Relaxed structures from a DFT study of these cases:
- C in place of one Ti atom 1.3 Å below the Al-terminated Al3Ti(110) surface
- C in place of one Ti atom 4.0 Å below the Al-terminated Al3Ti(110) surface

They can include metastable forms, forms that only their symmetry keeps from distorting, and reference structures, such as a clean host or a free molecule. Many lattices were held, and may come from another functional. Learned potentials proposed many of the starting structures, and made any amorphous part.

A slab (42 Al, 1 C and 11 Ti atoms), relaxed in rev-vdW-DF2 with the first 18 atoms held:
54
Lattice="9.1961 0 0 -4.0263 7.6053 0 0 0 24.3" pbc="T T F"
Al 4.598 0 5.5
Al 6.992 1.268 5.5
Al 0.191 2.535 5.5
Al 2.585 3.803 5.5
Al 4.979 5.07 5.5
Al -1.823 6.338 5.5
Ti 0 0 6.854
Al 2.394 1.268 6.854
Ti 4.789 2.535 6.854
Al -2.013 3.803 6.854
Ti 0.381 5.07 6.854
Al 2.776 6.338 6.854
Al 4.598 0 8.209
Al 6.992 1.268 8.209
Al 0.191 2.535 8.209
Al 2.585 3.803 8.209
Al 4.979 5.07 8.209
Al -1.823 6.338 8.209
Al 0.387 5.073 9.535
Ti 2.393 1.267 9.624
Al 4.794 2.538 9.58
Ti -2.002 3.809 9.63
Al 5.163 7.601 9.558
Ti 2.766 6.333 9.69
Al 4.596 0.015 10.933
Al 7.005 1.269 10.937
Al 0.202 2.535 10.918
Al 2.596 3.793 10.934
Al 4.987 5.08 10.937
Al -1.816 6.347 10.918
Ti 0.046 0.025 12.242
Ti 0.413 5.087 12.24
Al 2.419 1.282 12.294
Ti 4.799 2.541 12.317
Al -1.995 3.813 12.326
Al 2.89 6.399 12.466
Al 7.052 1.344 13.64
Al 0.228 2.51 13.61
Al 5.076 5.077 13.641
Al -1.823 6.383 13.61
Al 4.637 0.005 13.74
Al 2.61 3.833 13.741
C 1.559 5.695 13.8
Ti 2.423 1.283 14.972
Ti -1.954 3.835 15.046
Al 5.084 7.561 15.114
Al 4.845 2.566 15.159
Al 0.493 5.13 15.401
Al 0.257 2.529 16.255
Al -1.791 6.397 16.255
Al 6.972 1.322 16.374
Al 5.011 5.026 16.375
Al 4.485 0.242 16.529
Al 2.72 3.575 16.53

A slab (42 Al, 1 C and 11 Ti atoms), relaxed in rev-vdW-DF2 with the first 18 atoms held:
54
Lattice="9.1961 0 0 -4.0263 7.6053 0 0 0 24.3" pbc="T T F"
Al 4.598 0 5.5
Al 6.992 1.268 5.5
Al 0.191 2.535 5.5
Al 2.585 3.803 5.5
Al 4.979 5.07 5.5
Al -1.823 6.338 5.5
Ti 0 0 6.854
Al 2.394 1.268 6.854
Ti 4.789 2.535 6.854
Al -2.013 3.803 6.854
Ti 0.381 5.07 6.854
Al 2.776 6.338 6.854
Al 4.598 0 8.209
Al 6.992 1.268 8.209
Al 0.191 2.535 8.209
Al 2.585 3.803 8.209
Al 4.979 5.07 8.209
Al -1.823 6.338 8.209
Al 0.381 5.073 9.55
Ti 2.384 1.261 9.62
Al 4.784 2.535 9.585
Ti 7.182 3.801 9.618
Al 5.164 7.597 9.563
Ti 2.778 6.338 9.667
Al 6.985 1.265 10.933
Al 0.184 2.527 10.914
Al 2.571 3.794 10.913
Al -1.836 6.338 10.919
Al 0.557 7.6 10.93
Al 4.976 5.062 10.957
Ti 0.345 5.051 12.226
Al 2.372 1.261 12.307
Ti 4.78 2.54 12.335
Al 7.175 3.806 12.282
Ti 5.117 7.575 12.32
Al 2.691 6.265 12.389
Al 4.519 0.04 13.643
Al 0.176 2.558 13.604
Al 2.534 3.732 13.582
Al -1.811 6.326 13.589
Al 6.975 1.312 13.681
Al 5.021 5.031 13.799
C 3.902 6.871 13.934
Ti 2.4 1.325 15.035
Ti -1.975 3.814 14.969
Al 0.375 5.163 15.019
Al 4.797 2.609 15.242
Al 0.025 0.146 15.285
Al 2.744 6.418 15.557
Al -1.887 6.289 16.233
Al 0.185 2.677 16.272
Al 2.642 3.802 16.287
Al 4.491 0.113 16.362
Al 6.952 1.469 16.476

A slab (42 Al, 1 C and 11 Ti atoms), relaxed in rev-vdW-DF2 with the first 18 atoms held:
54
Lattice="9.1961 0 0 -4.0263 7.6053 0 0 0 24.3" pbc="T T F"
Al 4.598 0 5.5
Al 6.992 1.268 5.5
Al 0.191 2.535 5.5
Al 2.585 3.803 5.5
Al 4.979 5.07 5.5
Al -1.823 6.338 5.5
Ti 0 0 6.854
Al 2.394 1.268 6.854
Ti 4.789 2.535 6.854
Al -2.013 3.803 6.854
Ti 0.381 5.07 6.854
Al 2.776 6.338 6.854
Al 4.598 0 8.209
Al 6.992 1.268 8.209
Al 0.191 2.535 8.209
Al 2.585 3.803 8.209
Al 4.979 5.07 8.209
Al -1.823 6.338 8.209
Al 0.006 0.003 9.569
Ti 2.393 1.267 9.599
Ti 7.178 3.8 9.639
Al 0.372 5.066 9.575
Ti 2.776 6.338 9.65
Al 4.782 2.531 9.724
Al 7.016 1.267 10.916
Al 0.189 2.53 10.946
Al 2.55 3.814 10.882
Al 4.993 5.09 10.916
Al -1.827 6.339 10.946
Al 0.562 7.57 10.882
Al 2.466 1.305 12.241
Ti 0.008 0.004 12.279
Ti 0.394 5.076 12.303
Al 2.786 6.343 12.314
Al 7.051 3.732 12.359
Al 4.615 0.014 13.667
Al 7.065 1.254 13.686
C 3.659 1.936 13.716
Al 0.181 2.549 13.663
Al 2.607 3.807 13.667
Al 5.01 5.136 13.685
Al -1.816 6.321 13.663
Ti 2.751 6.324 15.002
Ti 2.402 1.27 15.133
Ti -2 3.808 15.097
Al 0.368 5.061 15.206
Al 5.148 7.592 15.168
Al 4.823 2.551 15.269
Al 6.963 1.245 16.327
Al 0.16 2.556 16.318
Al 4.945 5.056 16.326
Al -1.821 6.299 16.317
Al 2.544 3.834 16.388
Al 0.577 7.552 16.388

A slab (42 Al, 1 C and 11 Ti atoms), relaxed in rev-vdW-DF2 with the first 18 atoms held:
54
Lattice="9.1961 0 0 -4.0263 7.6053 0 0 0 24.3" pbc="T T F"
Al 4.598 0 5.5
Al 6.992 1.268 5.5
Al 0.191 2.535 5.5
Al 2.585 3.803 5.5
Al 4.979 5.07 5.5
Al -1.823 6.338 5.5
Ti 0 0 6.854
Al 2.394 1.268 6.854
Ti 4.789 2.535 6.854
Al -2.013 3.803 6.854
Ti 0.381 5.07 6.854
Al 2.776 6.338 6.854
Al 4.598 0 8.209
Al 6.992 1.268 8.209
Al 0.191 2.535 8.209
Al 2.585 3.803 8.209
Al 4.979 5.07 8.209
Al -1.823 6.338 8.209
Ti 2.385 1.262 9.637
Al 4.918 2.604 9.642
Ti -1.96 3.83 9.623
Al 0.39 5.074 9.567
Al 5.15 7.594 9.568
Ti 2.769 6.334 9.696
Al 7.074 1.274 10.921
Al 0.19 2.563 10.942
Al 5.03 5.133 10.921
Al -1.799 6.321 10.942
Al 4.634 0.032 10.99
C 3.649 1.931 11.01
Al 2.632 3.814 10.99
Ti 0.043 0.022 12.278
Al 7.05 3.731 12.325
Ti 0.403 5.081 12.284
Al 2.812 6.357 12.367
Al 2.491 1.318 12.506
Al 7.039 1.264 13.692
Al 0.19 2.541 13.652
Al 5.003 5.11 13.692
Al -1.818 6.333 13.652
Al 2.536 3.839 13.771
Al 0.575 7.544 13.771
Ti 2.783 6.341 15.047
Ti -2.005 3.806 15.076
Al 0.003 0.001 15.199
Ti 2.388 1.264 15.168
Al 4.781 2.529 15.207
Al 0.389 5.073 15.201
Al 6.985 1.287 16.332
Al 0.185 2.545 16.313
Al 4.992 5.052 16.332
Al -1.816 6.325 16.312
Al 4.604 0.01 16.391
Al 2.598 3.8 16.391
